Relaxed surfaces of Sn7Nb12O44 (P-1)

Miller indices refer to the conventional cell with roughly a = 14.4 Å, b = 7.4 Å, c = 7.4 Å, alpha = 81.4°, beta = 102.6°, gamma = 89.8°. A slab's termination, or an adsorbate's site, needn't be the most stable one. Unless it was free, the lattice is the bulk crystal's, which may come from another functional.

A (010) slab (24 Nb, 88 O and 14 Sn atoms), relaxed in r2SCAN with the first 62 atoms held:
126
Lattice="7.4307 0 0 3.1427 14.0726 0 0 0 30.3854" pbc="T T F"
O 9.286 13.144 11.628
O 7.353 1.73 11.942
O 6.881 12.037 11.908
O 2.822 3.256 12.111
Sn 8.768 11.256 12.288
O 4.095 5.501 12.543
O 6.635 6.81 12.532
Nb 5.021 11.309 12.462
Nb 5.814 5.03 12.721
Nb 2.044 5.078 12.707
O 3.209 10.49 12.717
O 4.452 12.996 12.874
O 8.183 9.394 12.958
O 4.112 0.553 13.159
O 7.834 4.241 13.222
Nb 6.487 8.482 13.379
O 5.454 3.177 13.463
Nb 2.727 8.499 13.472
O 1.963 6.78 13.637
O 4.5 8.172 13.608
Sn 3.572 2.413 13.849
Nb 7.327 2.198 13.852
O 5.758 10.479 14.005
O 1.65 1.849 14.182
O 8.661 11.971 14.213
O 6.577 0.661 14.459
O 2.946 4.249 14.621
O 5.919 5.439 14.763
Sn 7.988 13.799 14.917
O 6.916 8.088 15.071
O 2.458 9.277 15.214
O 6.257 12.865 15.375
O 4.173 1.555 15.622
O 3.754 11.678 15.653
O 7.076 3.047 15.83
Sn 9.262 11.114 15.985
Nb 5.507 11.328 15.983
O 8.334 5.354 16.226
O 3.44 6.747 16.197
Nb 2.676 5.027 16.362
O 7.38 10.349 16.371
Nb 6.347 5.044 16.455
O 5 9.285 16.612
O 8.722 12.973 16.676
O 4.651 4.133 16.877
O 0.952 0.53 16.96
O 2.195 3.037 17.118
Nb 3.36 8.448 17.128
Nb 7.02 8.496 17.114
O 6.199 6.717 17.302
O 8.739 8.025 17.292
Nb 7.814 2.218 17.372
Sn 4.067 2.27 17.547
O 2.582 10.27 17.723
O 5.953 1.49 17.927
O 5.481 11.796 17.892
O 3.548 0.382 18.207
O 7.183 4.007 18.304
O 2.754 5.285 18.4
Sn 4.838 13.663 18.604
Sn 8.554 13.663 18.604
O 3.78 7.968 18.808
O 4.838 5.575 6.981
O 5.205 12.172 7.394
O 8.819 9.579 8.135
O 9.994 11.969 8.173
O 5.902 3.259 8.484
O 7.345 5.441 8.454
Nb 5.279 5.209 8.569
Nb 4.278 11.415 8.618
O 2.394 6.891 8.734
Sn 8.146 11.369 8.789
O 6.303 10.322 8.937
O 3.963 9.394 9.093
O 3.423 4.303 9.193
Nb 1.568 5.307 9.17
O 7.451 13.107 9.308
O 5.21 6.918 9.475
O 7.224 0.793 9.563
O 1.134 3.24 9.604
Nb 2.179 8.683 9.601
Nb 5.907 8.689 9.854
Nb 6.64 2.499 9.965
O 7.614 8.106 9.965
Sn 2.939 2.575 10.238
O 8.955 10.516 10.445
O 4.766 1.753 10.478
O 4.426 12.13 10.466
O 2.404 0.693 10.761
O 6.16 4.222 11.01
O 1.487 5.605 11.02
Sn 7.404 13.885 11.145
Sn 3.691 13.936 11.203
O 2.636 8.287 11.418
O 5.655 9.461 11.575
O 6.658 9.285 18.835
O 2.985 12.9 19.057
O 1.03 1.46 19.336
O 8.008 11.778 19.276
O 3.944 2.973 19.476
Nb 6.153 11.019 19.837
Sn 9.849 11.044 19.812
O 5.229 5.357 19.862
Nb 6.942 4.822 20.014
Nb 3.235 4.83 20.202
O 4.267 10.259 20.199
O 7.611 6.56 20.347
O 5.582 12.748 20.258
O 5.301 0.464 20.415
O 9.372 9.165 20.648
O 1.437 4.063 20.661
Nb 3.78 8.234 20.665
Nb 1.037 2.087 21.115
O 6.586 3.17 21.097
O 3.003 6.604 21.06
Nb 7.518 8.329 21.239
O 5.462 8.069 21.333
O 6.913 10.266 21.325
Sn 4.657 2.242 21.355
O 2.696 1.73 21.664
O 9.634 11.866 21.699
O 3.978 4.064 21.775
O 0.312 0.688 22.07
Sn 9.217 13.695 22.068
O 7.923 7.95 22.834
O 5.1 1.05 22.961

A (100) slab (12 Nb, 44 O and 7 Sn atoms), relaxed in r2SCAN:
63
Lattice="7.4307 0 0 1.1304 7.3785 0 0 0 28.9268" pbc="T T F"
O 4.797 2.195 7.482
O 1.783 5.878 7.529
O 1.817 3.173 8.557
O 6.06 6.96 8.614
O 7.257 1.213 8.655
O 4.205 4.875 8.707
Nb 5.237 1.488 8.963
Nb 2.163 5.065 8.98
Nb 1.49 1.448 9.279
Nb 5.853 5.245 9.39
O 2.922 6.935 9.923
O 3.551 1.719 10.025
O 6.055 3.235 10.032
O 7.85 5.417 10.012
O 1.075 2.12 11.017
O 2.903 4.435 11.079
O 5.438 5.871 11.096
O 6.059 0.764 11.156
Sn 2.975 2.562 11.818
Sn 3.517 6.223 11.814
Nb 6.587 2.4 11.865
Nb 7.411 6.236 12.052
O 1.685 6.608 12.496
O 3.03 0.653 12.609
O 4.843 2.936 12.613
O 7.366 4.351 12.572
O 7.29 2.031 13.528
O 6.574 6.873 13.529
O 2.431 3.26 13.694
O 4.123 5.593 13.696
Sn 3.715 0 14.463
Sn 0.565 3.689 14.463
Sn 4.281 3.689 14.463
O 4.438 1.786 15.231
O 6.13 4.118 15.233
O 1.987 0.505 15.398
O 1.271 5.347 15.398
O 3.718 4.442 16.314
O 5.531 6.725 16.318
O 6.877 0.771 16.431
O 1.195 3.028 16.355
Nb 1.15 1.142 16.875
Sn 5.044 1.156 17.113
Sn 5.586 4.816 17.109
Nb 1.974 4.978 17.062
O 3.123 1.508 17.831
O 5.658 2.944 17.848
O 2.502 6.614 17.77
O 7.486 5.258 17.91
O 0.712 1.962 18.914
O 2.506 4.143 18.895
O 5.01 5.659 18.902
O 5.639 0.444 19.004
Nb 2.709 2.134 19.537
Nb 7.071 5.93 19.648
Nb 6.398 2.313 19.947
Nb 3.324 5.89 19.964
O 4.356 2.503 20.22
O 2.502 0.418 20.313
O 1.304 6.165 20.271
O 6.744 4.205 20.37
O 6.778 1.501 21.398
O 3.764 5.183 21.445

A (010) slab (24 Nb, 88 O and 14 Sn atoms), relaxed in r2SCAN with the first 62 atoms held:
126
Lattice="7.4307 0 0 3.1427 14.0726 0 0 0 30.5283" pbc="T T F"
O 5.651 9.52 11.673
O 9.286 13.144 11.771
O 7.353 1.73 12.085
O 6.881 12.037 12.05
O 2.822 3.256 12.254
Sn 8.768 11.256 12.431
Nb 5.021 11.309 12.605
O 4.095 5.501 12.686
O 6.635 6.81 12.675
Nb 2.044 5.078 12.849
Nb 5.814 5.03 12.864
O 3.209 10.49 12.86
O 4.452 12.996 13.017
O 8.183 9.394 13.101
O 4.112 0.553 13.302
O 7.834 4.241 13.365
Nb 6.487 8.482 13.522
O 5.454 3.177 13.606
Nb 2.727 8.499 13.615
O 1.963 6.78 13.78
O 4.5 8.172 13.751
Nb 7.327 2.198 13.995
Sn 3.572 2.413 13.992
O 5.758 10.479 14.148
O 1.65 1.849 14.325
O 8.661 11.971 14.356
O 6.577 0.661 14.602
O 2.946 4.249 14.763
O 5.919 5.439 14.906
Sn 7.988 13.799 15.06
O 6.916 8.088 15.214
O 2.458 9.277 15.357
O 6.257 12.865 15.518
O 4.173 1.555 15.765
O 3.754 11.678 15.796
O 7.076 3.047 15.973
Sn 9.262 11.114 16.128
Nb 5.507 11.328 16.125
O 3.44 6.747 16.34
O 8.334 5.354 16.369
Nb 2.676 5.027 16.505
O 7.38 10.349 16.514
Nb 6.347 5.044 16.598
O 5 9.285 16.755
O 8.722 12.973 16.819
O 4.651 4.133 17.02
O 0.952 0.53 17.103
O 2.195 3.037 17.261
Nb 3.36 8.448 17.271
Nb 7.02 8.496 17.256
O 6.199 6.717 17.445
O 8.739 8.025 17.435
Nb 7.814 2.218 17.515
Sn 4.067 2.27 17.69
O 2.582 10.27 17.866
O 5.481 11.796 18.035
O 5.953 1.49 18.07
O 3.548 0.382 18.35
O 7.183 4.007 18.447
O 2.754 5.285 18.543
Sn 4.838 13.663 18.747
Sn 8.554 13.663 18.747
O 1.838 4.665 7.195
O 4.821 5.804 7.347
O 4.718 12.395 7.543
O 9.597 11.335 8.12
O 5.912 3.277 8.609
Nb 4.016 11.422 8.741
Nb 1.614 5.139 8.807
O 7.214 5.556 8.85
Nb 5.297 5.231 8.867
O 2.345 7.014 8.909
O 6.113 10.499 8.881
Sn 7.873 11.47 9.083
O 3.906 9.369 9.222
O 3.538 4.32 9.47
O 7.426 13.275 9.466
O 7.186 0.769 9.704
O 1.141 3.202 9.701
O 7.614 8.459 9.659
O 5.181 7.031 9.906
Nb 2.186 8.544 9.885
Nb 5.792 8.744 9.94
Nb 6.677 2.537 10.071
Sn 2.954 2.631 10.398
O 8.892 10.5 10.533
O 4.259 12.127 10.53
O 4.779 1.777 10.641
O 2.403 0.712 10.936
O 6.135 4.201 11.155
O 1.656 5.509 11.192
Sn 3.692 13.992 11.35
Sn 7.419 13.974 11.345
O 2.668 8.157 11.544
O 3.765 7.938 18.903
O 6.708 9.333 18.959
O 2.994 12.929 19.204
O 8.018 11.811 19.423
O 1.156 1.525 19.551
O 3.974 2.936 19.737
Sn 9.847 10.971 19.856
Nb 6.124 11.008 20
Nb 7.024 4.797 20.172
Nb 3.217 4.93 20.219
O 7.628 6.486 20.166
O 4.296 10.278 20.324
O 5.613 12.798 20.397
O 5.204 5.031 20.51
O 5.399 0.38 20.576
O 9.292 9.14 20.562
O 1.443 4.125 20.817
O 3.045 6.454 21.182
O 5.615 7.948 21.215
Nb 7.53 8.334 21.208
Nb 3.783 8.359 21.232
Nb 1.178 2.115 21.329
Sn 4.818 2.085 21.429
O 6.719 3.015 21.356
O 6.921 10.268 21.464
O 9.74 11.783 21.805
O 2.894 2.277 22.062
O 0.561 0.627 22.196
Sn 9.436 13.602 22.196
O 8.004 7.725 22.719
O 3.557 8.834 22.846
O 5.286 0.976 23.069

A (001) slab (24 Nb, 88 O and 14 Sn atoms), relaxed in r2SCAN with the first 58 atoms held:
126
Lattice="7.4646 0 0 0.0389 14.4192 0 0 0 30.0879" pbc="T T F"
O 0.787 0.477 11.721
O 5.396 8.143 11.664
O 2.347 9.346 11.819
O 6.91 2.918 11.967
O 1.129 11.969 12.108
O 4.484 3.885 12.456
O 6.188 12.966 12.649
O 2.907 6.485 12.689
O 4.951 1.159 13.041
Nb 2.779 4.57 13.126
O 0.403 7.8 13.089
O 2.033 2.685 13.19
Nb 6.475 4.709 13.197
Nb 2.154 8.087 13.324
O 6.596 10.112 13.331
Sn 0.602 13.608 13.26
Sn 4.334 13.608 13.26
O 0.761 4.996 13.432
Nb 5.849 8.227 13.395
O 3.678 11.638 13.48
O 5.722 6.312 13.832
O 2.48 14.249 13.871
O 4.145 8.912 14.065
O 0.035 0.828 14.412
O 1.719 9.878 14.554
O 6.282 3.451 14.702
O 0.377 12.319 14.8
Sn 1.909 1.529 14.9
O 3.233 4.653 14.857
Sn 5.641 1.508 14.969
O 2.217 7.351 15.208
Nb 3.385 10.522 15.203
O 5.037 13.973 15.165
Nb 7.299 10.657 15.286
O 6.68 8.555 15.434
O 3.77 2.183 15.534
O 5.434 11.113 15.709
O 1.309 3.186 16.019
O 3.126 12.046 16.179
O 7.232 5.736 16.326
O 1.851 0.56 16.684
Nb 7.122 3.891 16.718
O 4.647 7.008 16.668
Nb 3.366 3.793 16.769
O 3.378 9.329 16.813
Sn 4.897 12.797 16.842
O 6.376 1.845 16.872
Nb 6.388 7.381 16.915
O 5.107 4.166 17.016
Nb 2.632 7.283 16.966
O 0.439 10.614 17.001
O 2.522 5.438 17.358
O 6.667 13.547 17.506
O 0.981 7.988 17.665
O 4.32 0.061 17.975
O 5.984 8.991 18.15
O 3.075 2.619 18.251
Nb 2.455 0.517 18.398
O 5.899 11.977 6.581
O 1.167 11.89 7.077
Nb 6.858 11.128 7.693
O 0.823 9.284 8.037
O 5.643 9.702 8.199
O 7.271 5.005 8.549
O 3.749 12.906 8.514
Nb 1.874 12.502 8.642
O 3.231 5.076 8.81
O 5.428 7.073 9.173
O 1.751 14.311 9.204
O 7.214 12.088 9.341
Nb 1.619 4.972 9.52
Nb 5.747 5.227 9.523
O 3.353 8.75 9.459
O 1.024 2.895 9.582
Nb 1.396 8.823 9.647
Sn 3.651 0.007 9.812
O 5.124 3.438 9.81
O 1.294 6.913 9.81
Nb 5.135 8.85 9.755
O 2.166 10.993 9.78
O 5.447 0.76 10.223
O 7.258 9.522 10.518
O 3.2 1.707 10.903
O 4.901 10.679 10.889
O 1.993 4.344 11.247
O 6.413 5.397 11.211
Nb 1.328 2.195 11.267
Nb 5.226 2.276 11.305
O 3.594 13.212 11.404
Sn 6.762 11.252 11.528
Sn 3.031 11.219 11.597
Nb 6.356 0.66 18.471
O 0.048 3.778 18.483
O 4.777 11.673 18.537
Sn 4.143 9.726 18.736
Sn 0.376 9.609 18.807
O 6.549 6.454 18.869
O 1.979 13.25 18.903
O 3.441 7.734 18.965
O 0.579 1.216 19.144
O 2.242 10.295 19.397
O 5.617 2.233 19.659
O 3.961 4.854 19.755
O 7.409 11.28 19.944
O 5.993 13.901 20.131
O 3.187 1.005 20.341
Nb 0.093 3.027 20.443
Nb 3.887 2.958 20.372
Nb 3.546 6.505 20.41
O 0.168 8.391 20.433
Sn 1.743 12.01 20.386
Sn 5.51 11.831 20.55
O 1.871 3.255 20.624
Nb 6.992 6.658 20.58
O 4.859 9.967 20.572
O 1.854 6.414 21.035
O 7.035 4.697 21.069
O 3.566 12.402 21.193
O 5.207 6.9 21.326
O 1.329 13.572 21.831
O 7.301 1.719 21.861
Sn 3.24 14.249 21.913
O 4.282 3.151 22.025
Sn 6.622 14.324 22.008
O 6.325 12.401 22.304
O 4.761 0.337 22.904

A (10-1) slab (24 Nb, 88 O and 14 Sn atoms), relaxed in r2SCAN with the first 61 atoms held:
126
Lattice="7.4646 0 0 1.1642 14.6652 0 0 0 29.8783" pbc="T T F"
O 4.756 14.458 11.674
O 3.233 6.59 11.881
O 4.951 2.654 12.004
O 6.282 5.465 12.333
O 4.647 9.53 12.311
Nb 6.388 9.975 12.345
Nb 2.632 9.914 12.437
O 7.232 8.252 12.634
O 5.984 11.983 12.636
O 0.981 10.871 12.703
Sn 4.113 12.849 12.8
O 6.149 0.183 12.938
Sn 7.845 12.864 12.869
O 2.254 13.714 12.953
Sn 0.563 1.042 13.157
Sn 4.295 1.042 13.157
O 2.441 1.9 13.377
O 7.5 3.035 13.362
Sn 1.909 3.884 13.445
Sn 5.641 3.9 13.515
O 1.309 5.878 13.612
O 3.77 4.766 13.679
O 2.522 8.497 13.68
Nb 7.122 6.834 13.877
Nb 3.366 6.773 13.97
O 5.107 7.219 14.003
O 3.472 11.284 13.982
O 4.803 14.095 14.311
O 6.521 10.159 14.433
O 4.998 2.29 14.641
O 7.721 12.691 14.926
O 6.376 5.124 15.011
O 0.338 0.669 15.13
O 7.537 7.633 15.445
O 1.851 3.91 15.475
O 3.075 6.473 15.836
O 1.528 10.555 15.845
Nb 3.279 10.921 15.909
Nb 6.975 11.077 15.903
O 4.032 9.212 16.138
O 2.845 13.084 16.108
O 5.27 12.002 16.153
Nb 4.51 13.963 16.36
Nb 8.425 14.122 16.366
O 5.395 0.061 16.513
O 3.087 1.105 16.467
Sn 4.858 2.083 16.679
O 4.32 4.105 16.845
O 6.628 3.062 16.891
Nb 2.455 4.71 16.992
Nb 6.369 4.868 16.999
O 5.609 6.83 17.205
O 6.847 9.62 17.22
O 0.57 5.748 17.25
Nb 7.601 7.911 17.449
Nb 3.905 7.755 17.455
O 1.886 8.276 17.514
O 7.805 12.359 17.522
O 0.4 0.257 17.883
O 3.342 11.198 17.913
O 1.912 3.498 18.228
O 5.57 8.344 7.119
O 6.648 10.834 7.931
O 7.786 13.502 8.068
O 0.734 1.827 8.321
O 0.753 8.641 8.36
Nb 6.234 9.114 8.492
O 4.144 10.013 8.865
O 1.874 11.176 8.875
O 2.045 4.339 9.019
Nb 2.452 8.866 8.987
O 3.031 7.165 9.068
Nb 7.469 12.214 9.132
O 3.249 13.697 9.08
Nb 3.515 11.876 9.409
O 5.461 12.711 9.434
O 5.492 1.073 9.586
Sn 3.76 -0.001 9.676
O 3.259 1.99 9.686
Nb 1.281 2.636 9.717
O 5.833 7.409 9.815
O 6.814 3.758 9.889
O 4.542 4.732 10.033
Nb 5.181 2.81 10.113
Nb 2.625 5.574 10.355
Nb 6.376 5.816 10.44
O 0.695 6.182 10.355
O 6.709 10.126 10.546
O 2.165 9.113 10.831
O 7.935 12.867 10.851
O 0.735 1.509 11.177
O 3.368 11.657 11.284
O 2.095 4.084 11.484
O 4.539 13.761 18.312
O 3.165 6.168 18.452
O 4.754 1.866 18.72
O 4.508 8.745 18.905
O 6.042 4.707 19.004
O 7.29 7.458 19.281
Nb 7.579 11.966 19.344
O 5.79 11.564 19.405
Nb 3.839 12.026 19.597
Sn 0.361 0.212 19.846
O 1.991 12.891 19.851
Sn 4.122 0.252 19.95
O 8.197 10.367 20.015
O 7.18 13.916 19.977
Sn 1.691 3.096 20.141
O 2.171 1.114 20.191
O 7.344 2.174 20.214
Sn 5.412 3.084 20.357
O 1.178 5.054 20.528
Sn 2.978 5.974 20.453
O 3.48 3.984 20.596
Sn 6.699 5.935 20.616
Nb 4.393 8.859 20.773
O 3.54 10.542 20.794
O 4.431 13.331 20.813
O 4.765 6.814 20.892
O 2.516 7.919 20.96
O 4.779 1.486 21.334
Nb 8.099 8.833 21.429
O 6.024 9.256 21.394
O 6.142 4.358 21.658
O 7.518 7.134 21.982
O 1.106 9.62 22.858
